Relaxed surfaces of Ba2SiBeN2O2 (C2/m)

Miller indices refer to the conventional cell with roughly a = 10.9 Å, b = 5.5 Å, c = 14.8 Å, beta = 90.3°. A slab's termination, or an adsorbate's site, needn't be the most stable one. Unless it was free, the lattice is the bulk crystal's, which may come from another functional.

A (100) slab (16 Ba, 8 Be, 16 N, 16 O and 8 Si atoms), relaxed in r2SCAN+rVV10:
64
Lattice="5.528 0 0 0 14.843 0 0 0 25.0012" pbc="T T F"
Ba 2.764 4.281 7.939
Ba 0 14.533 7.961
Ba 0 7.104 8.152
Ba 2.764 11.318 8.218
N 0 4.495 8.526
N 2.764 14.241 8.532
N 1.375 1.949 8.691
N 4.153 1.949 8.691
O 2.764 6.823 8.694
O 0 11.733 8.686
O 1.385 9.236 8.918
O 4.143 9.236 8.918
Si 2.764 1.076 9.123
Si 0 2.879 9.077
Be 2.764 8.37 9.301
Be 0 9.979 9.356
Be 0 4.926 10.246
Be 2.764 6.419 10.332
Si 2.764 13.811 10.255
Si 0 12.088 10.358
N 2.764 0.623 10.85
O 0 3.201 10.779
O 1.371 5.625 10.82
O 4.157 5.625 10.82
N 1.389 12.972 10.793
N 4.139 12.972 10.793
O 2.764 7.968 10.96
N 0 10.519 11.022
Ba 2.764 3.362 11.422
Ba 0 0.541 11.538
Ba 0 7.93 11.576
Ba 2.764 10.497 11.677
Ba 0 4.357 13.324
Ba 2.764 6.924 13.426
Ba 2.764 14.314 13.463
Ba 0 11.492 13.579
N 2.764 4.335 13.979
O 0 6.887 14.041
N 1.375 1.883 14.208
N 4.153 1.883 14.208
O 1.393 9.23 14.181
O 4.135 9.23 14.181
O 2.764 11.653 14.222
N 0 14.231 14.151
Si 2.764 2.766 14.643
Si 0 1.043 14.746
Be 0 8.435 14.67
Be 2.764 9.928 14.755
Be 2.764 4.875 15.645
Be 0 6.484 15.7
Si 2.764 11.976 15.925
Si 0 13.778 15.878
O 1.379 5.618 16.083
O 4.149 5.618 16.083
O 2.764 3.122 16.315
O 0 8.032 16.307
N 1.389 12.905 16.31
N 4.139 12.905 16.31
N 0 0.614 16.469
N 2.764 10.36 16.475
Ba 0 3.537 16.783
Ba 2.764 7.751 16.849
Ba 2.764 0.322 17.04
Ba 0 10.573 17.063

A (001) slab (8 Ba, 4 Be, 8 N, 8 O and 4 Si atoms), relaxed in r2SCAN+rVV10:
32
Lattice="5.528 0 0 -2.764 5.4841 0 0 0 29.7611" pbc="T T F"
Ba 0 4.739 7.878
O 2.764 4.925 8.006
Be 0 0.752 8.801
O 1.382 1.278 9.397
O 4.146 1.278 9.397
Be 2.764 0.747 10.121
Ba 2.764 3.698 10.341
N 0 4.482 10.413
Ba 0 1.879 11.616
O 2.764 1.197 11.784
Si 0 4.988 12.046
N -1.373 4.494 12.928
N 1.373 4.494 12.928
Si 2.764 4.971 13.782
N 0 1.171 14.325
Ba 2.764 1.756 14.447
Ba 0 3.728 15.314
N 2.764 4.313 15.436
Si 0 0.514 15.979
N 1.391 0.991 16.833
N 4.137 0.991 16.833
Si 2.764 0.496 17.715
O 0 4.287 17.978
Ba 2.764 3.605 18.145
N 2.764 1.002 19.348
Ba 0 1.786 19.42
Be 0 4.738 19.64
O -1.382 4.207 20.364
O 1.382 4.207 20.364
Be 2.764 4.732 20.961
O 0 0.559 21.755
Ba 2.764 0.745 21.883

A (100) slab (24 Ba, 12 Be, 24 N, 24 O and 12 Si atoms), relaxed in r2SCAN+rVV10 with the first 38 atoms held:
96
Lattice="5.528 0 0 0 14.843 0 0 0 30.4853" pbc="T T F"
Ba 0 0.489 11.524
Ba 0 7.87 11.531
Ba 2.764 10.52 11.617
Ba 0 4.334 13.384
Ba 2.764 6.984 13.471
Ba 2.764 14.366 13.477
Ba 0 11.444 13.571
N 2.764 4.406 14.027
O 0 6.852 14.11
N 0 14.255 14.079
N 1.381 1.923 14.208
N 4.147 1.923 14.208
O 1.388 9.216 14.237
O 4.14 9.216 14.237
O 2.764 11.677 14.162
Si 2.764 2.819 14.649
Si 0 1.071 14.712
Be 0 8.403 14.717
Be 2.764 9.917 14.783
Be 2.764 4.926 15.702
Be 0 6.44 15.769
Si 2.764 12.024 15.836
Si 0 13.772 15.774
O 1.388 5.627 16.248
O 4.14 5.627 16.248
O 2.764 3.166 16.324
N 1.381 12.92 16.277
N 4.147 12.92 16.277
N 0 0.588 16.406
O 0 7.991 16.375
N 2.764 10.437 16.458
Ba 0 3.399 16.915
Ba 2.764 0.477 17.008
Ba 2.764 7.859 17.015
Ba 0 10.509 17.101
Ba 2.764 4.323 18.868
Ba 0 6.973 18.955
Ba 0 14.354 18.961
Ba 2.764 4.259 7.939
Ba 0 14.522 7.952
Ba 0 7.073 8.124
Ba 2.764 11.296 8.18
N 0 4.474 8.522
N 2.764 14.228 8.519
N 1.374 1.931 8.695
N 4.154 1.931 8.695
O 2.764 6.803 8.682
O 0 11.697 8.66
O 1.386 9.212 8.894
O 4.142 9.212 8.894
Si 2.764 1.06 9.122
Si 0 2.861 9.082
Be 2.764 8.348 9.283
Be 0 9.954 9.329
Be 0 4.902 10.247
Si 2.764 13.789 10.237
Be 2.764 6.404 10.328
Si 0 12.057 10.331
N 2.764 0.596 10.847
O 0 3.188 10.784
O 1.371 5.61 10.805
O 4.157 5.61 10.805
N 1.389 12.942 10.758
N 4.139 12.942 10.758
O 2.764 7.956 10.95
N 0 10.489 11
Ba 2.764 3.363 11.434
Ba 2.764 11.48 19.051
N 0 4.354 19.485
O 2.764 6.887 19.536
N 2.764 14.247 19.638
N 1.389 1.901 19.727
N 4.139 1.901 19.727
O 1.371 9.233 19.68
O 4.157 9.233 19.68
O 0 11.655 19.701
Si 2.764 1.054 20.248
Si 0 2.786 20.154
Be 2.764 8.439 20.157
Be 0 9.941 20.238
Be 0 4.889 21.156
Be 2.764 6.495 21.202
Si 0 11.982 21.403
Si 2.764 13.783 21.364
O 1.386 5.631 21.591
O 4.142 5.631 21.591
O 0 3.146 21.825
O 2.764 8.04 21.803
N 1.374 12.912 21.79
N 4.154 12.912 21.79
N 2.764 0.615 21.967
N 0 10.369 21.963
Ba 2.764 3.547 22.305
Ba 0 7.77 22.361
Ba 0 0.321 22.534
Ba 2.764 10.584 22.546
